Relaxed point defects in Mo3Ge5 (P-4n2)

Each is one defect in a periodic cell, named by the atoms that it adds and removes. Nearby atoms may have rearranged, and its site needn't be the most stable one. Unless it was free, the lattice is the bulk crystal's, which may come from another functional.

One Mo vacancy (Ge40Mo23), relaxed in r2SCAN:
63
Lattice="0 0 -14.6374 5.9299 5.9299 14.6374 5.9299 -5.9299 14.6374" pbc="T T T"
Ge 2.022 -0.942 -6.37
Mo 2.965 0 -4.003
Mo 3.016 -2.964 -2.756
Ge 4.35 -0.872 -1.981
Ge 1.58 0.872 -1.981
Ge 2.072 -1.843 -0.5
Ge 3.858 1.843 -0.5
Ge 4.966 -1.999 0.949
Ge 4.967 3.923 0.947
Mo 2.965 0 0.957
Mo 2.963 -2.962 2.064
Mo 2.967 2.962 2.064
Ge 1.108 -0.894 2.391
Ge 4.822 0.894 2.391
Mo 5.93 -2.965 3.333
Mo 5.93 2.965 3.351
Ge 3.838 -1.368 3.866
Ge 2.092 1.368 3.866
Mo 5.927 -5.881 4.653
Mo 5.933 -0.049 4.653
Ge 4.588 -3.828 5.401
Ge 7.272 -2.102 5.401
Ge 4.639 2.051 5.433
Ge 7.221 3.879 5.433
Mo 2.965 0 5.901
Ge 6.833 1.064 6.883
Ge 5.027 4.866 6.883
Ge 6.858 -4.723 6.994
Ge 5.001 -1.207 6.994
Mo 2.991 2.971 7.13
Ge 7.923 -0.97 8.266
Ge 3.908 0.942 8.267
Mo 5.93 2.965 8.269
Mo 5.935 0.026 9.407
Mo 5.925 5.903 9.407
Ge 7.689 -3.894 9.538
Ge 4.171 -2.036 9.538
Ge 7.833 2.061 9.651
Ge 4.026 3.869 9.651
Mo 8.895 0 10.649
Ge 5.065 -4.304 11.131
Ge 6.795 -1.625 11.131
Ge 5.017 1.679 11.099
Ge 6.842 4.251 11.099
Mo 8.844 -2.966 11.881
Ge 10.237 -0.902 12.685
Ge 7.552 0.902 12.685
Mo 5.93 -2.965 13.2
Mo 5.93 2.965 13.186
Ge 7.996 -1.861 14.159
Ge 9.794 1.861 14.159
Mo 5.933 0.002 14.472
Mo 5.927 5.928 14.472
Ge 6.894 -3.931 15.586
Mo 8.895 0 15.581
Ge 6.892 2.007 15.584
Ge 7.042 -0.899 17.015
Ge 10.748 0.899 17.015
Ge 9.795 -1.35 18.491
Ge 7.994 1.35 18.491
Mo 8.895 0 20.523
Mo 8.869 2.959 21.767
Ge 9.867 0.97 22.904

One Ge vacancy (Ge39Mo24), relaxed in r2SCAN:
63
Lattice="0 0 -14.6374 5.9299 5.9299 14.6374 5.9299 -5.9299 14.6374" pbc="T T T"
Mo 0.025 -0.02 -9.86
Ge 1.56 -0.899 -6.612
Ge 3.845 -1.836 -5.091
Ge 2.046 1.829 -5.096
Mo 2.957 0.001 -3.615
Mo 2.954 2.917 -2.55
Mo 2.967 -2.909 -2.54
Ge 1.047 0.912 -2.262
Ge 4.879 -0.852 -2.25
Ge 2.057 -1.201 -0.845
Ge 3.897 1.432 -0.68
Ge 4.457 -2.033 0.683
Ge 4.758 3.847 0.936
Mo 2.941 0.084 1.278
Ge 5.123 0.999 2.273
Ge 4.984 -4.774 2.42
Mo 6.603 -1.433 2.43
Mo 2.999 -2.981 2.531
Ge 3.887 -0.955 3.648
Mo 5.93 2.991 3.612
Ge 2.034 0.999 3.689
Mo 5.951 -0.036 4.729
Ge 7.705 -2.044 4.92
Ge 4.161 -3.89 4.959
Ge 4.092 2.061 5.053
Ge 7.811 3.829 5.052
Mo 2.966 0.003 6.021
Ge 6.771 -4.277 6.511
Ge 6.86 1.576 6.543
Ge 5.027 4.284 6.514
Ge 5.066 -1.532 6.618
Mo 8.852 -2.982 7.249
Mo 3.006 -2.951 7.268
Ge 4.264 0.899 8.096
Ge 7.69 -0.872 8.176
Mo 5.935 -2.933 8.607
Mo 5.92 2.935 8.556
Ge 9.808 -1.947 9.591
Ge 7.988 1.933 9.566
Mo 5.938 -0.003 9.809
Mo 8.894 0.01 10.851
Ge 4.944 -3.918 10.962
Ge 6.897 -1.974 11.008
Ge 5.006 1.953 11.04
Ge 6.856 3.943 10.988
Ge 10.611 -0.908 12.472
Ge 7.18 0.89 12.499
Mo 5.865 -2.972 13.348
Mo 5.957 2.989 13.372
Ge 9.722 1.412 13.965
Ge 7.993 -1.639 14.121
Mo 5.988 -0.047 14.682
Mo 11.806 0.035 14.662
Ge 7.078 -3.865 15.528
Ge 7.223 2.104 15.483
Mo 8.808 -0.054 15.964
Ge 6.864 4.893 16.918
Mo 8.799 -2.87 17.111
Ge 9.845 -0.968 18.338
Ge 7.934 0.907 18.253
Mo 8.916 -0.012 20.663
Ge 10.202 0.882 22.753
Mo 11.832 -0.005 24.494
